Relaxed crystal structures

Sc2Pt3Si2 (Pbam), relaxed in PBE:
{"group": "Pbam", "cell": {"a": 6.413, "b": 8.741, "c": 4.068}, "sites": [["Sc", "4g", 0.1093, 0.3301, 0], ["Pt", "2a", 0, 0, 0], ["Pt", "4h", 0.1907, 0.587, 0.5], ["Si", "4h", 0.075, 0.8497, 0.5]]}

ScRuSi (P-62m), relaxed in PBE:
{"group": "P-62m", "cell": {"a": 6.91, "c": 3.383}, "sites": [["Sc", "3g", 0.5983, 0, 0.5], ["Ru", "3f", 0.252, 0, 0], ["Si", "2c", "1/3", "2/3", 0], ["Si", "1b", 0, 0, 0.5]]}

Sc2RuSi2 (C2/m), relaxed in PBE:
{"group": "C2/m", "cell": {"a": 10.1, "b": 4.078, "c": 9.516, "beta": 118.1}, "sites": [["Sc", "4i", -0.0054, 0, 0.3229], ["Sc", "4i", 0.1827, 0, 0.1077], ["Ru", "4i", 0.2706, 0, 0.6293], ["Si", "4i", 0.3605, 0, 0.435], ["Si", "4i", 0.488, 0, 0.1219]]}

ScTi4Si3 (Cmcm), relaxed in PBE:
{"group": "Cmcm", "cell": {"a": 13.276, "b": 7.468, "c": 5.228}, "sites": [["Sc", "4c", 0, 0.2327, 0.25], ["Ti", "8g", 0.1288, 0.8713, 0.25], ["Ti", "8e", 0.3344, 0, 0], ["Si", "4c", 0, 0.6098, 0.25], ["Si", "8g", 0.3012, 0.6948, 0.25]]}

ScZr2Si3 (Cmcm), relaxed in PBE:
{"group": "Cmcm", "cell": {"a": 11.472, "b": 9.951, "c": 3.745}, "sites": [["Sc", "4c", 0, 0.143, 0.25], ["Zr", "8g", 0.3343, 0.1435, 0.25], ["Si", "4c", 0, 0.4199, 0.25], ["Si", "8g", 0.3332, 0.4206, 0.25]]}

Sc2Nb3Si4 (P21/c), relaxed in PBE:
{"group": "P2_1/c", "cell": {"a": 6.904, "b": 6.915, "c": 6.733, "beta": 108.85}, "sites": [["Nb", "2a", 0, 0, 0], ["Sc", "4e", 0.3119, 0.1713, 0.4359], ["Nb", "4e", 0.2468, 0.82, 0.7535], ["Si", "4e", 0.4205, 0.9698, 0.1391], ["Si", "4e", 0.0143, 0.3735, 0.1297]]}

Sc2Zr3Si4 (P21/c), relaxed in PBE:
{"group": "P2_1/c", "cell": {"a": 7.154, "b": 7.173, "c": 6.885, "beta": 109.22}, "sites": [["Zr", "2a", 0, 0, 0], ["Zr", "4e", 0.3044, 0.176, 0.428], ["Sc", "4e", 0.2532, 0.8197, 0.7572], ["Si", "4e", 0.4226, 0.9679, 0.1453], ["Si", "4e", 0.0152, 0.3745, 0.1281]]}

Sc2Zr3Si3 (P63/mcm), relaxed in PBE:
{"group": "P6_3/mcm", "cell": {"a": 7.933, "c": 5.618}, "sites": [["Sc", "4d", "1/3", "2/3", 0], ["Zr", "6g", 0.2496, 0, 0.25], ["Si", "6g", 0.6098, 0, 0.25]]}

ScZr2Si3 (Cmcm), relaxed in PBE:
{"group": "Cmcm", "cell": {"a": 3.819, "b": 29.873, "c": 3.747}, "sites": [["Zr", "4c", 0, 0.0475, 0.25], ["Sc", "4c", 0, 0.381, 0.25], ["Zr", "4c", 0, 0.7147, 0.25], ["Si", "4c", 0, 0.1401, 0.25], ["Si", "4c", 0, 0.4731, 0.25], ["Si", "4c", 0, 0.807, 0.25]]}

Sc5Nb5Si8 (P-1), relaxed in PBE:
{"group": "P-1", "cell": {"a": 6.937, "b": 6.955, "c": 6.763, "alpha": 89.82, "beta": 108.74, "gamma": 90.24}, "sites": [["Sc", "1a", 0, 0, 0], ["Nb", "1g", 0, 0.5, 0.5], ["Sc", "2i", 0.3127, 0.1726, 0.4352], ["Sc", "2i", 0.3126, 0.3303, 0.9322], ["Nb", "2i", 0.2465, 0.817, 0.7518], ["Nb", "2i", 0.2501, 0.6772, 0.2553], ["Si", "2i", 0.4243, 0.969, 0.1399], ["Si", "2i", 0.4198, 0.5308, 0.6373], ["Si", "2i", 0.0137, 0.3762, 0.1298], ["Si", "2i", 0.0117, 0.1268, 0.6265]]}

ScZr2Si3 (P21/m), relaxed in PBE:
{"group": "P2_1/m", "cell": {"a": 10.819, "b": 3.752, "c": 5.332, "beta": 97.8}, "sites": [["Zr", "2e", 0.1164, 0.25, 0.4079], ["Sc", "2e", 0.4509, 0.25, 0.2417], ["Zr", "2e", 0.7892, 0.25, 0.0705], ["Si", "2e", 0.0277, 0.25, 0.8697], ["Si", "2e", 0.3597, 0.25, 0.7313], ["Si", "2e", 0.6944, 0.25, 0.5624]]}
